Relaxed structures: P63/mmc Ti(0001) on Fm-3m CaF2(111)

7 cells of Ti(0001) on 4 of CaF2(111), with [1-540] along [10-1]; the film is strained by −1.0% and −1.0% in the plane and +0.7% along its normal. The learned potential PET-MAD placed the film on the substrate, for up to three pairs of terminations. DFT then relaxed up to 6 Å on each side of the interface, with the rest of the substrate held and the rest of the film rigid, and the same atoms of each slab alone.

The slab of Fm-3m CaF2(111) alone (24 Ca and 48 F atoms), relaxed in r2SCAN+rVV10:
72
Lattice="7.6747 0 0 -3.8374 6.6465 0 0 0 30.72" pbc="T T F"
F 0.004 0.002 6.723
F 3.842 0.002 6.723
F -1.914 3.325 6.723
F 1.923 3.325 6.723
Ca 1.921 1.106 7.532
Ca 5.758 1.106 7.532
Ca 0.002 4.429 7.532
Ca 3.839 4.429 7.532
F 0.004 2.216 8.322
F 3.842 2.216 8.322
F -1.914 5.539 8.322
F 1.923 5.539 8.322
F 1.919 1.107 9.864
F 5.756 1.107 9.864
F 0 4.431 9.864
F 3.838 4.431 9.864
Ca -0.004 2.215 10.648
Ca 3.834 2.215 10.648
Ca -1.922 5.538 10.648
Ca 1.915 5.538 10.648
F 1.919 3.322 11.437
F 5.756 3.322 11.437
F 0 6.645 11.437
F 3.838 6.645 11.437
F 0 2.216 13.008
F 3.837 2.216 13.008
F -1.919 5.539 13.008
F 1.919 5.539 13.008
Ca 0 0 13.791
Ca 3.837 0 13.791
Ca -1.919 3.323 13.791
Ca 1.919 3.323 13.791
F 1.919 1.108 14.575
F 5.756 1.108 14.575
F 0 4.431 14.575
F 3.837 4.431 14.575
F 0 0 16.141
F 3.837 0 16.141
F -1.919 3.323 16.141
F 1.919 3.323 16.141
Ca 1.919 1.108 16.925
Ca 5.756 1.108 16.925
Ca 0 4.431 16.925
Ca 3.837 4.431 16.925
F 0 2.216 17.708
F 3.837 2.216 17.708
F -1.919 5.539 17.708
F 1.919 5.539 17.708
F 1.918 1.108 19.273
F 5.756 1.108 19.273
F 0 4.431 19.273
F 3.837 4.431 19.273
Ca 0 2.216 20.055
Ca 3.837 2.216 20.055
Ca -1.919 5.539 20.055
Ca 1.918 5.539 20.055
F 0 0 20.843
F 3.837 0 20.843
F -1.919 3.323 20.843
F 1.918 3.324 20.843
F 0 2.215 22.386
F 3.837 2.216 22.386
F -1.919 5.539 22.386
F 1.918 5.539 22.386
Ca 3.836 0 23.174
Ca 7.674 0 23.174
Ca 1.918 3.323 23.174
Ca 5.755 3.323 23.174
F 1.918 1.108 23.971
F 5.755 1.108 23.97
F -0.001 4.431 23.97
F 3.837 4.431 23.969
